Relaxed point defects in Cu2SiTe3 (Cc)

Each is one defect in a periodic cell, named by the atoms that it adds and removes. Nearby atoms may have rearranged, and its site needn't be the most stable one. Unless it was free, the lattice is the bulk crystal's, which may come from another functional.

One Te vacancy (Cu24Si12Te35, charge -2), relaxed in r2SCAN:
71
Lattice="-10.8475 6.2902 0.041 -10.8475 -6.2902 0.041 2.5015 0 13.7042" pbc="T T T"
Cu -7.244 -0.063 0.036
Cu -14.367 -4.221 0.087
Si -10.757 -2.117 0.138
Cu -14.464 -0.067 0.062
Cu -17.995 1.955 0.068
Cu -10.752 2.072 0.078
Si -17.993 -2.113 0.173
Si -14.378 4.122 0.189
Te -11.911 -4.248 0.828
Te -8.348 -2.219 0.876
Te -12.021 0.03 0.947
Te -4.786 0.013 0.925
Te -8.33 2.081 0.913
Te -15.598 -2.159 1
Te -19.229 -0.057 1.014
Te -15.599 2.061 0.964
Te -11.982 4.131 0.987
Cu -12.493 -4.049 3.227
Cu -8.216 -1.549 3.24
Cu -15.668 2.112 3.528
Cu -8.406 2.263 3.476
Cu -11.992 4.224 3.539
Cu -15.729 -2.014 3.563
Si -4.72 -0.068 3.588
Si -11.981 -0.025 3.586
Si -19.484 0.418 3.741
Te -2.294 0.073 4.305
Te -6.014 -2.086 4.36
Te -13.269 -2.022 4.416
Te -16.93 0.076 4.367
Te -9.598 0.149 4.386
Te -13.228 2.133 4.406
Te -5.981 2.11 4.374
Te -9.576 4.351 4.363
Si -9.506 -4.262 6.598
Cu -5.918 -2.155 6.916
Cu -2.334 0.022 6.876
Cu -16.83 0.067 6.919
Cu -9.54 4.195 6.897
Cu -13.084 -2.078 6.971
Cu -9.62 -0.045 6.955
Si -13.11 2.101 7.049
Si -5.893 2.117 7.019
Te -3.486 -2.104 7.729
Te -7.101 4.2 7.745
Te -7.186 -4.178 7.793
Te -10.677 -2.212 7.768
Te -7.14 -0.061 7.786
Te -14.392 -0.04 7.81
Te 0.105 -0.015 7.765
Te -10.711 2.106 7.809
Te -3.481 2.122 7.757
Cu -7.208 -4.25 10.325
Cu -10.78 -2.196 10.306
Cu -3.565 -2.202 10.281
Cu -3.553 2.031 10.292
Cu -7.148 4.089 10.288
Si -7.106 0.038 10.429
Si 0.122 0.029 10.362
Cu -10.798 2.045 10.351
Si -14.325 0.038 10.454
Te -11.991 -4.242 11.245
Te -15.559 -2.137 11.223
Te -8.36 -2.137 11.216
Te -19.162 -0.089 11.222
Te -11.918 -0.077 11.208
Te -4.689 -0.069 11.167
Te -15.611 2.043 11.238
Te -8.373 2.061 11.233
Te -11.978 4.164 11.257
Cu -8.278 6.153 13.726

One Te vacancy (Cu24Si12Te35, charge -1, atomic moments summing to 0.7 μB), relaxed in r2SCAN:
71
Lattice="-10.8475 6.2902 0.041 -10.8475 -6.2902 0.041 2.5015 0 13.7042" pbc="T T T"
Cu -7.24 -0.056 0.03
Cu -14.368 -4.216 0.086
Si -10.761 -2.119 0.13
Cu -18.004 1.982 0.08
Cu -10.764 2.083 0.069
Si -17.999 -2.106 0.189
Si -14.375 4.132 0.176
Te -11.926 -4.237 0.851
Te -8.358 -2.197 0.88
Te -12.019 0.03 0.932
Te -4.787 0.017 0.925
Te -15.597 2.067 0.946
Te -8.343 2.087 0.904
Te -15.597 -2.142 0.98
Te -19.24 -0.024 1.044
Te -11.985 4.145 0.988
Cu -8.214 -1.55 3.25
Cu -12.497 -4.058 3.255
Cu -15.698 -2.038 3.534
Cu -15.679 2.12 3.506
Cu -8.403 2.239 3.458
Cu -12.01 4.227 3.541
Si -4.727 -0.068 3.581
Si -11.983 -0.019 3.577
Si -19.435 0.33 3.774
Te -2.306 0.07 4.322
Te -6.016 -2.091 4.362
Te -13.268 -2.016 4.42
Te -16.896 0.057 4.356
Te -9.603 0.146 4.389
Te -13.241 2.129 4.406
Te -5.982 2.112 4.38
Te -9.593 4.316 4.364
Si -9.489 -4.275 6.627
Cu -5.919 -2.155 6.918
Cu -16.824 0.044 6.908
Cu -2.354 0.02 6.892
Cu -9.543 4.202 6.896
Cu -13.072 -2.08 6.964
Cu -9.626 -0.048 6.954
Si -13.108 2.096 7.049
Si -5.894 2.112 7.024
Te -3.49 -2.114 7.734
Te -7.105 4.193 7.749
Te -7.168 -4.195 7.78
Te -10.672 -2.216 7.759
Te -14.389 -0.05 7.809
Te -7.144 -0.063 7.784
Te 0.091 -0.015 7.762
Te -10.709 2.107 7.804
Te -3.481 2.132 7.765
Cu -7.189 -4.261 10.324
Cu -10.78 -2.196 10.303
Cu -3.566 -2.197 10.284
Cu -10.796 2.05 10.341
Cu -3.56 2.04 10.299
Cu -7.147 4.09 10.291
Si -7.105 0.045 10.426
Si 0.131 0.041 10.374
Si -14.322 0.038 10.454
Te -11.996 -4.231 11.242
Te -15.568 -2.131 11.243
Te -8.352 -2.14 11.201
Te -19.155 -0.086 11.23
Te -11.911 -0.073 11.194
Te -4.689 -0.065 11.166
Te -15.604 2.047 11.244
Te -8.375 2.064 11.227
Te -11.975 4.167 11.245
Cu -8.287 6.18 13.737
Cu -11.958 -0.055 13.75

One Si vacancy (Cu24Si11Te36, charge -4), loosely relaxed in r2SCAN:
71
Lattice="-10.8475 6.2902 0.041 -10.8475 -6.2902 0.041 2.5015 0 13.7042" pbc="T T T"
Cu -10.879 6.224 0.047
Cu -14.363 -4.215 0.114
Cu -7.273 -0.042 0.075
Cu -18.012 2.048 0.129
Cu -10.855 1.976 0.056
Si -10.815 -2.056 0.153
Si -14.403 4.134 0.205
Si -7.154 4.093 0.178
Te -11.944 -4.197 0.936
Te -15.577 2.037 0.941
Te -8.397 -2.164 0.953
Te -15.599 -2.141 1.013
Te -12.012 -0.069 1.02
Te -19.266 -0.025 0.993
Te -4.811 0.028 0.95
Te -8.427 2.064 0.972
Te -12.003 4.113 0.972
Cu -12.166 -4.013 3.526
Cu -8.435 -1.967 3.522
Cu -8.368 2.042 3.549
Cu -15.533 2.194 3.524
Cu -12.108 4.19 3.541
Cu -15.541 -2.079 3.577
Si -4.735 -0.05 3.599
Si -19.237 -0.052 3.658
Te -9.649 -4.102 4.336
Te -5.989 -2.084 4.33
Te -13.158 -1.847 4.294
Te -16.788 0.054 4.309
Te -9.671 0.052 4.308
Te -2.326 0.071 4.291
Te -9.634 4.166 4.331
Te -13.147 2.018 4.398
Te -5.948 2.163 4.371
Cu -13.144 -2.11 6.775
Cu -9.639 0.05 6.806
Cu -5.918 -2.042 6.884
Cu -16.812 0.016 6.875
Cu -2.371 0.043 6.851
Si -13.176 2.204 6.867
Cu -9.541 4.191 6.876
Si -9.514 -4.131 6.959
Si -5.893 2.111 6.975
Te -7.103 -4.169 7.749
Te -14.348 -0.008 7.709
Te 0.089 -0.007 7.706
Te -7.111 4.192 7.738
Te -10.751 -2.085 7.76
Te -3.521 -2.052 7.779
Te -7.222 -0.005 7.755
Te -10.789 2.145 7.782
Te -3.496 2.154 7.764
Cu -7.172 -4.251 10.301
Cu -10.787 -2.169 10.308
Cu -3.576 -2.167 10.317
Cu -10.797 2.053 10.317
Cu -3.577 2.077 10.305
Cu -7.153 4.096 10.29
Si -7.099 0.04 10.409
Si -14.353 0.063 10.368
Si 0.107 0.052 10.387
Te -8.336 -2.128 11.192
Te -19.17 -0.066 11.22
Te -11.954 -0.052 11.189
Te -4.696 -0.032 11.213
Te -8.372 2.061 11.215
Te -11.997 -4.213 11.26
Te -15.582 -2.083 11.252
Te -15.61 2.061 11.274
Te -11.976 4.17 11.253
Cu -11.873 -0.092 13.742

One Si vacancy (Cu24Si11Te36, charge -2), relaxed in r2SCAN:
71
Lattice="-10.8475 6.2902 0.041 -10.8475 -6.2902 0.041 2.5015 0 13.7042" pbc="T T T"
Cu -14.275 -4.259 0.088
Cu -7.307 -0.157 0.08
Cu -14.385 -0.013 0.097
Cu -0.102 0.052 0.052
Cu -10.856 2.033 0.097
Cu -18.021 2.104 0.125
Si -7.142 4.131 0.161
Si -14.403 4.178 0.166
Te -11.828 -4.035 0.866
Te -15.562 -2.15 0.948
Te -8.488 -2.242 0.918
Te -4.83 0.05 0.898
Te -15.603 2.084 0.919
Te -8.388 2.06 0.879
Te -12.004 4.164 0.928
Te -11.964 -0.068 0.98
Te -19.279 0.006 0.953
Cu -12.048 -4.127 3.358
Cu -8.418 -2.063 3.397
Cu -8.417 2.127 3.434
Cu -15.657 -2.052 3.486
Si -12.006 -0.022 3.466
Cu -15.649 2.176 3.472
Cu -12.052 4.239 3.472
Si -4.756 -0.054 3.553
Si -19.231 -0.042 3.597
Te -9.601 0.032 4.319
Te -16.813 0.051 4.341
Te -2.342 0.07 4.286
Te -5.988 2.127 4.343
Te -9.627 4.203 4.34
Te -9.633 -4.156 4.359
Te -6.027 -2.071 4.35
Te -13.237 -2.042 4.357
Te -13.232 2.136 4.394
Cu -13.123 -2.079 6.887
Cu -5.919 -2.084 6.902
Cu -16.843 0.023 6.912
Cu -9.624 0.04 6.872
Cu -2.372 0.042 6.851
Cu -9.534 4.199 6.89
Si -9.499 -4.17 6.996
Si -13.149 2.144 7.015
Si -5.904 2.113 6.99
Te 0.074 -0.025 7.739
Te -7.111 -4.169 7.81
Te -10.72 -2.104 7.767
Te -3.508 -2.073 7.765
Te -14.382 -0.024 7.788
Te -7.165 -0.007 7.769
Te -10.749 2.135 7.807
Te -3.502 2.147 7.773
Te -7.115 4.191 7.764
Cu -10.646 -2.167 10.323
Cu -3.586 -2.163 10.318
Cu -3.581 2.052 10.327
Cu -7.174 4.13 10.327
Cu -7.265 -4.125 10.366
Si -7.178 -0.015 10.431
Si 0.122 0.065 10.406
Cu -10.792 2.052 10.361
Si -14.325 0.077 10.465
Te -11.972 -4.187 11.234
Te -11.911 -0.075 11.21
Te -19.169 -0.027 11.234
Te -4.74 -0.048 11.182
Te -8.372 2.077 11.23
Te -11.988 4.18 11.235
Te -15.582 -2.098 11.258
Te -15.635 2.07 11.264
Te -8.304 -2.021 11.374

One Si vacancy (Cu24Si11Te36, charge -3, atomic moments summing to 0.7 μB), loosely relaxed in r2SCAN:
71
Lattice="-10.8475 6.2902 0.041 -10.8475 -6.2902 0.041 2.5015 0 13.7042" pbc="T T T"
Cu -0.112 0.043 0.038
Cu -14.278 -4.272 0.112
Cu -7.281 -0.147 0.064
Cu -14.38 -0.028 0.09
Cu -10.856 2.022 0.101
Cu -18.006 2.117 0.143
Si -7.15 4.139 0.186
Si -14.392 4.158 0.194
Te -11.855 -4.035 0.836
Te -15.573 -2.157 0.939
Te -8.461 -2.206 0.911
Te -19.287 0.028 0.949
Te -4.82 0.036 0.903
Te -15.588 2.067 0.921
Te -8.385 2.052 0.871
Te -11.995 4.157 0.93
Te -11.969 -0.089 0.973
Cu -12.057 -4.129 3.337
Cu -8.416 -2.058 3.4
Cu -8.42 2.13 3.425
Cu -15.656 -2.052 3.479
Si -4.743 -0.063 3.548
Si -12.005 -0.022 3.453
Cu -15.656 2.178 3.473
Cu -12.051 4.241 3.472
Si -19.229 -0.03 3.582
Te -9.633 -4.147 4.336
Te -9.603 0.035 4.318
Te -16.814 0.051 4.34
Te -2.337 0.072 4.292
Te -5.983 2.122 4.334
Te -9.618 4.211 4.335
Te -6.02 -2.064 4.355
Te -13.233 -2.044 4.351
Te -13.23 2.134 4.395
Cu -13.123 -2.077 6.882
Cu -5.914 -2.082 6.903
Cu -16.842 0.027 6.912
Cu -9.626 0.04 6.872
Cu -2.377 0.041 6.855
Cu -9.533 4.206 6.886
Si -9.497 -4.172 6.978
Si -13.147 2.143 7.01
Si -5.904 2.114 6.981
Te 0.073 -0.02 7.74
Te -7.113 -4.166 7.812
Te -10.719 -2.108 7.765
Te -3.502 -2.078 7.776
Te -14.382 -0.021 7.792
Te -7.163 -0.004 7.769
Te -10.748 2.139 7.809
Te -3.504 2.151 7.775
Te -7.111 4.191 7.767
Cu -10.659 -2.176 10.323
Cu -3.584 -2.17 10.328
Cu -3.583 2.059 10.327
Cu -7.167 4.126 10.332
Cu -7.275 -4.121 10.369
Si -7.181 -0.026 10.438
Si 0.114 0.066 10.415
Cu -10.792 2.052 10.364
Si -14.334 0.088 10.478
Te -11.987 -4.193 11.244
Te -11.917 -0.078 11.205
Te -19.173 -0.032 11.23
Te -4.739 -0.044 11.171
Te -8.372 2.073 11.235
Te -15.582 -2.091 11.274
Te -15.65 2.074 11.28
Te -11.983 4.178 11.256
Te -8.327 -2.019 11.381

One Si vacancy (Cu24Si11Te36, charge -1, atomic moments summing to 0.7 μB), relaxed in r2SCAN:
71
Lattice="-10.8475 6.2902 0.041 -10.8475 -6.2902 0.041 2.5015 0 13.7042" pbc="T T T"
Cu -14.279 -4.247 0.094
Cu -7.299 -0.15 0.067
Cu -14.399 -0.015 0.097
Cu -0.101 0.044 0.058
Cu -10.856 2.028 0.099
Cu -18.017 2.117 0.124
Si -7.151 4.126 0.15
Si -14.405 4.177 0.157
Te -11.842 -4.021 0.861
Te -8.473 -2.221 0.917
Te -4.827 0.053 0.905
Te -15.606 2.08 0.925
Te -8.39 2.054 0.883
Te -12.007 4.162 0.933
Te -15.575 -2.146 0.952
Te -11.975 -0.082 0.961
Te -19.271 0.015 0.958
Cu -12.048 -4.139 3.353
Cu -8.417 -2.062 3.4
Cu -8.414 2.123 3.437
Cu -15.656 -2.053 3.487
Si -12.002 -0.037 3.457
Cu -15.645 2.171 3.474
Cu -12.05 4.236 3.476
Si -4.757 -0.052 3.556
Si -19.229 -0.049 3.599
Te -6.026 -2.081 4.347
Te -16.808 0.049 4.344
Te -9.599 0.029 4.319
Te -2.34 0.064 4.293
Te -9.627 4.195 4.343
Te -9.631 -4.159 4.368
Te -13.238 -2.061 4.35
Te -13.228 2.122 4.391
Te -5.99 2.131 4.357
Cu -13.122 -2.077 6.884
Cu -5.917 -2.085 6.897
Cu -16.845 0.021 6.911
Cu -9.625 0.04 6.874
Cu -2.374 0.036 6.855
Cu -9.532 4.201 6.89
Si -9.506 -4.17 7.005
Si -13.147 2.133 7.016
Si -5.906 2.115 7
Te 0.07 -0.03 7.747
Te -7.11 -4.169 7.798
Te -10.724 -2.097 7.77
Te -3.508 -2.08 7.763
Te -14.389 -0.032 7.79
Te -7.166 -0.012 7.766
Te -10.747 2.136 7.803
Te -3.499 2.148 7.767
Te -7.118 4.196 7.775
Cu -10.646 -2.161 10.326
Cu -3.582 -2.162 10.318
Cu -3.576 2.059 10.319
Cu -7.185 4.143 10.34
Cu -7.251 -4.122 10.353
Si -7.169 -0.007 10.426
Si 0.115 0.073 10.41
Cu -10.791 2.049 10.355
Si -14.325 0.072 10.466
Te -11.976 -4.175 11.241
Te -11.912 -0.072 11.213
Te -19.171 -0.002 11.245
Te -4.728 -0.041 11.174
Te -8.376 2.079 11.231
Te -11.983 4.176 11.23
Te -15.588 -2.1 11.252
Te -15.632 2.073 11.261
Te -8.296 -2.019 11.36

One interstitial Te atom (Cu24Si12Te37, charge -2), loosely relaxed in r2SCAN:
73
Lattice="-10.8475 6.2902 0.041 -10.8475 -6.2902 0.041 2.5015 0 13.7042" pbc="T T T"
Cu -0.105 -0.046 0.041
Cu -3.617 2.06 0.014
Cu -18.081 2.07 0.099
Cu -10.897 2.08 0.141
Si -7.29 4.162 0.142
Si -3.587 -2.077 0.196
Cu -7.298 -0.025 0.186
Te -12.044 -4.141 0.84
Te -12.125 -0.08 0.812
Te -8.473 -2.167 0.93
Te -15.723 -2.143 0.889
Te -15.641 2.081 0.863
Te -19.344 0.041 1.009
Te -4.842 0.055 1.029
Te -8.466 2.098 0.98
Te -12.063 4.17 1.069
Cu -9.583 -2.133 3.207
Si -11.542 -1.037 3.197
Cu -11.925 -3.496 3.304
Cu -15.876 2.197 3.348
Cu -15.863 -1.903 3.352
Cu -8.174 2.089 3.507
Cu -12.103 4.447 3.621
Si -19.263 -0.094 3.666
Si -4.592 0.015 3.698
Te -2.205 0.394 4.298
Te -9.614 4.124 4.341
Te -13.592 -1.833 4.399
Te -16.885 0.129 4.369
Te -10.997 1.072 4.416
Te -5.792 2.253 4.446
Te -9.704 -4.313 4.481
Te -5.811 -2.016 4.47
Te -8.374 -0.309 4.505
Te -13.609 2.498 4.512
Cu -9.874 0.129 6.621
Cu -13.216 -2.036 6.895
Cu -16.886 0.07 6.933
Cu -2.375 0.164 6.856
Cu -9.591 4.223 6.892
Cu -5.95 -1.944 7.035
Si -5.933 2.182 7.037
Si -13.323 2.377 7.038
Si -9.543 -4.112 7.06
Te -10.797 -2.012 7.679
Te -7.134 -4.095 7.781
Te 0.055 0.012 7.774
Te -14.443 0.085 7.792
Te -7.299 0.099 7.839
Te -7.177 4.251 7.768
Te -3.571 -1.856 7.927
Te -10.88 2.236 7.858
Te -3.553 2.223 7.859
Cu -10.816 -2.127 10.231
Cu -7.215 -4.232 10.307
Cu -7.238 4.149 10.314
Cu -3.57 -2.081 10.437
Si -14.415 0.111 10.42
Si 0.087 0.09 10.413
Cu -10.838 2.111 10.385
Cu -3.621 2.091 10.386
Si -7.072 0.149 10.464
Te -8.36 -2.065 11.085
Te -11.995 -0.033 11.138
Te -12.014 -4.158 11.217
Te -15.663 -2.064 11.251
Te -19.206 -0.018 11.262
Te -4.704 0.014 11.347
Te -15.661 2.129 11.268
Te -8.428 2.119 11.289
Te -11.982 4.226 11.307
Si -8.312 -2.11 13.654
Cu -12.058 -0.082 13.669

One interstitial Te atom (Cu24Si12Te37, charge -1, atomic moments summing to 0.7 μB), loosely relaxed in r2SCAN:
73
Lattice="-10.8475 6.2902 0.041 -10.8475 -6.2902 0.041 2.5015 0 13.7042" pbc="T T T"
Cu -0.098 -0.049 0.045
Cu -18.072 2.072 0.09
Cu -10.881 2.086 0.141
Si -3.575 -2.086 0.199
Cu -7.297 -0.019 0.168
Si -7.273 4.164 0.163
Te -12.039 -4.141 0.83
Te -12.122 -0.075 0.778
Te -8.467 -2.162 0.908
Te -15.713 -2.135 0.914
Te -15.638 2.08 0.863
Te -19.331 0.049 0.998
Te -4.834 0.061 0.994
Te -8.459 2.094 0.985
Te -12.051 4.169 1.077
Si -11.537 -1.036 3.146
Cu -9.617 -2.185 3.16
Cu -11.979 -3.523 3.302
Cu -15.833 2.181 3.35
Cu -15.863 -1.978 3.392
Si -19.218 -0.057 3.642
Cu -8.372 1.967 3.567
Cu -12.094 4.469 3.63
Si -4.599 0.027 3.657
Te -2.225 0.419 4.293
Te -9.598 4.19 4.344
Te -13.568 -1.789 4.404
Te -16.846 0.113 4.371
Te -10.896 1.105 4.351
Te -5.908 2.2 4.423
Te -9.718 -4.332 4.478
Te -5.748 -2.032 4.481
Te -13.567 2.493 4.522
Te -8.362 -0.459 4.558
Cu -9.866 0.171 6.618
Cu -2.378 0.175 6.848
Cu -13.207 -2.02 6.903
Cu -16.898 0.067 6.936
Cu -9.604 4.245 6.9
Cu -5.922 -1.933 7.046
Si -9.521 -4.102 7.058
Si -5.937 2.196 7.05
Si -13.321 2.366 7.051
Te -10.784 -2.002 7.674
Te -7.116 -4.085 7.783
Te 0.052 0.041 7.778
Te -14.454 0.08 7.798
Te -3.551 2.233 7.85
Te -7.189 4.256 7.779
Te -3.542 -1.851 7.936
Te -7.262 0.103 7.873
Te -10.879 2.241 7.859
Cu -10.843 -2.118 10.217
Cu -7.218 -4.231 10.311
Cu -7.236 4.149 10.328
Cu -3.578 -2.081 10.444
Si -14.423 0.113 10.434
Si 0.082 0.102 10.421
Cu -10.86 2.11 10.387
Cu -3.629 2.099 10.382
Si -7.099 0.155 10.49
Te -8.382 -2.068 11.073
Te -12.008 -0.033 11.145
Te -12.024 -4.147 11.215
Te -15.666 -2.068 11.272
Te -19.209 -0.015 11.264
Te -4.719 0.021 11.325
Te -15.667 2.132 11.265
Te -8.447 2.13 11.292
Te -11.99 4.233 11.315
Si -8.307 -2.112 13.638
Cu -12.061 -0.083 13.671
Cu -1.11 2.086 13.712

One interstitial Cu atom (Cu25Si12Te36, charge +1), relaxed in r2SCAN:
73
Lattice="-10.8475 6.2902 0.041 -10.8475 -6.2902 0.041 2.5015 0 13.7042" pbc="T T T"
Si -10.731 -2.077 0.124
Cu -18.03 2.087 0.074
Si -14.46 4.154 0.148
Si -18.02 -2.115 0.151
Te -12.039 -4.13 0.839
Te -8.361 -2.12 0.938
Te -12.043 0.037 0.922
Te -4.813 0.051 0.899
Te -15.62 2.06 0.901
Te -8.353 2.097 0.89
Te -12.036 4.07 0.918
Te -15.637 -2.111 0.96
Te -19.28 0.039 0.959
Cu -0.851 -0.034 2.304
Cu -12.044 -4.129 3.441
Cu -15.714 2.162 3.44
Cu -8.448 2.175 3.43
Cu -15.695 -2.054 3.499
Cu -8.474 -2.048 3.472
Si -4.823 -0.059 3.536
Cu -12.12 4.163 3.543
Si -11.997 -0.068 3.572
Si -19.234 -0.05 3.606
Te -6.052 -2.086 4.34
Te -9.595 0.064 4.318
Te -6.025 2.129 4.344
Te -9.667 4.221 4.347
Te -9.616 -4.167 4.377
Te -13.268 -2.087 4.358
Te -16.831 0.051 4.353
Te -2.421 0.051 4.387
Te -13.287 2.068 4.394
Cu -13.137 -2.084 6.896
Cu -5.93 -2.097 6.881
Cu -16.853 0.024 6.914
Cu -9.628 0.041 6.876
Cu -9.539 4.198 6.887
Si -9.528 -4.16 7.026
Cu -2.354 0.027 6.983
Si -13.152 2.113 7.033
Si -5.911 2.112 6.986
Te -3.525 -2.103 7.736
Te -7.126 4.19 7.734
Te -7.129 -4.166 7.786
Te -10.739 -2.081 7.762
Te -14.408 -0.038 7.792
Te -7.177 -0.031 7.761
Te 0.086 -0.034 7.76
Te -10.747 2.137 7.787
Te -3.511 2.146 7.765
Cu -7.224 -4.241 10.328
Cu -10.792 -2.165 10.304
Cu -3.584 -2.19 10.281
Cu -10.816 2.063 10.324
Cu -3.598 2.063 10.3
Cu -7.181 4.115 10.281
Si -14.363 0.065 10.443
Si -7.124 0.065 10.408
Si 0.089 0.062 10.409
Te -4.714 -0.056 11.147
Te -12.026 -4.197 11.211
Te -15.609 -2.108 11.226
Te -8.366 -2.106 11.206
Te -19.192 -0.065 11.224
Te -11.946 -0.049 11.169
Te -15.65 2.072 11.24
Te -8.401 2.084 11.194
Te -12.002 4.171 11.225
Cu -11.961 -4.177 13.739
Cu -11.968 -0.054 13.717
Cu -4.744 -0.026 13.703
Cu -8.222 2.023 13.72
Cu -8.4 6.246 13.727

One interstitial Si atom (Cu24Si13Te36, charge +2), relaxed in r2SCAN:
73
Lattice="-10.8475 6.2902 0.041 -10.8475 -6.2902 0.041 2.5015 0 13.7042" pbc="T T T"
Cu -14.354 -4.224 0.09
Si -10.853 -2.131 0.144
Si -7.121 4.097 0.063
Si -14.37 4.222 0.136
Cu -18.033 2.044 0.191
Te -11.953 -4.239 0.947
Te -8.409 -2.024 0.851
Te -19.299 -0.109 0.87
Te -12.045 0.046 0.945
Te -4.801 0.041 0.919
Te -15.528 2.049 0.884
Te -8.381 2.095 0.9
Te -15.604 -2.177 0.988
Te -12.001 4.13 0.969
Si -7.092 -4.048 2.565
Cu -8.356 -2.147 3.447
Cu -12.052 -4.11 3.489
Cu -15.648 -2.129 3.526
Cu -15.689 2.083 3.506
Cu -8.434 2.198 3.451
Cu -12.014 4.245 3.51
Si -11.975 -0.076 3.591
Si -4.695 -0.017 3.554
Si -19.14 0.1 3.568
Te -9.542 0.026 4.302
Te -2.305 0.051 4.333
Te -9.58 4.304 4.327
Te -13.244 -2.074 4.41
Te -13.193 2.12 4.39
Te -6.007 2.086 4.378
Te -9.676 -4.137 4.532
Te -5.933 -2.049 4.469
Te -16.743 -0.06 4.475
Cu -9.625 0.045 6.862
Cu -2.361 0.028 6.888
Cu -9.54 4.225 6.864
Cu -13.137 -2.062 6.953
Cu -5.941 -2.078 7.035
Cu -16.852 0.014 7.018
Si -13.155 2.131 7.044
Si -5.883 2.119 7.02
Si -9.554 -4.129 7.151
Te -7.128 -4.164 7.849
Te -3.507 -2.076 7.764
Te -10.747 -2.028 7.835
Te -14.399 -0.018 7.848
Te -7.187 0.002 7.797
Te 0.068 -0.031 7.779
Te -3.481 2.135 7.764
Te -10.74 2.152 7.763
Te -7.137 4.172 7.761
Cu -3.574 -2.191 10.31
Cu -3.554 2.041 10.29
Cu -10.802 2.069 10.299
Cu -7.152 4.094 10.3
Cu -7.198 -4.228 10.387
Cu -10.801 -2.147 10.373
Si -7.121 0.072 10.443
Si 0.115 0.07 10.414
Si -14.35 0.075 10.489
Te -4.696 -0.05 11.143
Te -15.567 -2.137 11.202
Te -8.373 -2.11 11.236
Te -19.161 -0.075 11.204
Te -11.934 -0.009 11.209
Te -8.401 2.085 11.216
Te -11.983 4.182 11.221
Te -12.002 -4.205 11.259
Te -15.626 2.087 11.314
Cu -11.947 -0.149 13.739
Cu -4.699 0.05 13.679
Cu -8.288 2.078 13.742
Cu -8.408 6.201 13.689

One interstitial Si atom (Cu24Si13Te36, charge +1, atomic moments summing to 0.6 μB), relaxed in r2SCAN:
73
Lattice="-10.8475 6.2902 0.041 -10.8475 -6.2902 0.041 2.5015 0 13.7042" pbc="T T T"
Cu -10.785 2.078 0.048
Cu -14.347 -4.23 0.101
Si -10.844 -2.119 0.148
Si -14.342 4.204 0.143
Cu -18.02 1.979 0.219
Te -19.27 -0.197 0.812
Te -11.938 -4.233 0.95
Te -8.415 -2.08 0.88
Te -4.798 0.026 0.912
Te -12.049 0.051 0.947
Te -15.499 2.064 0.899
Te -8.366 2.067 0.886
Te -15.605 -2.181 0.963
Te -11.969 4.153 0.965
Si -7.174 -4.118 2.59
Cu -8.439 2.22 3.44
Cu -12.046 -4.088 3.493
Cu -8.393 -2.186 3.49
Cu -15.66 -2.122 3.503
Si -19.147 0.157 3.537
Cu -15.748 2.087 3.514
Cu -12 4.244 3.507
Si -11.977 -0.059 3.594
Si -4.692 -0.017 3.561
Te -9.544 0.042 4.295
Te -2.297 0.06 4.314
Te -9.568 4.337 4.308
Te -13.255 -2.057 4.403
Te -13.213 2.132 4.38
Te -6.005 2.093 4.362
Te -5.941 -2.018 4.469
Te -16.759 -0.069 4.486
Te -9.711 -4.135 4.623
Cu -9.545 4.242 6.844
Cu -13.137 -2.049 6.946
Cu -9.62 0.049 6.858
Cu -2.359 0.029 6.869
Cu -5.928 -2.072 7.027
Cu -16.86 0.025 7.03
Si -13.149 2.14 7.034
Si -5.886 2.125 7.006
Si -9.573 -4.09 7.187
Te -3.479 2.135 7.742
Te -3.497 -2.071 7.775
Te -14.401 -0.004 7.848
Te -7.179 0.004 7.798
Te 0.066 -0.016 7.781
Te -10.734 2.163 7.758
Te -7.141 4.174 7.759
Te -7.133 -4.145 7.855
Te -10.762 -1.993 7.877
Cu -3.569 -2.198 10.32
Cu -3.526 2.01 10.266
Cu -10.8 2.07 10.296
Cu -7.147 4.093 10.302
Cu -7.191 -4.22 10.391
Cu -10.815 -2.139 10.401
Si -7.124 0.07 10.445
Si 0.12 0.065 10.405
Si -14.344 0.075 10.486
Te -15.542 -2.164 11.146
Te -4.698 -0.058 11.149
Te -8.381 -2.11 11.238
Te -19.161 -0.071 11.192
Te -11.937 -0.002 11.222
Te -8.401 2.086 11.222
Te -11.973 4.186 11.228
Te -11.992 -4.217 11.267
Te -15.62 2.079 11.33
Cu -11.947 -0.133 13.749
Cu -4.715 -0.007 13.694
Si -4.609 4.058 13.707
Cu -8.388 6.222 13.676
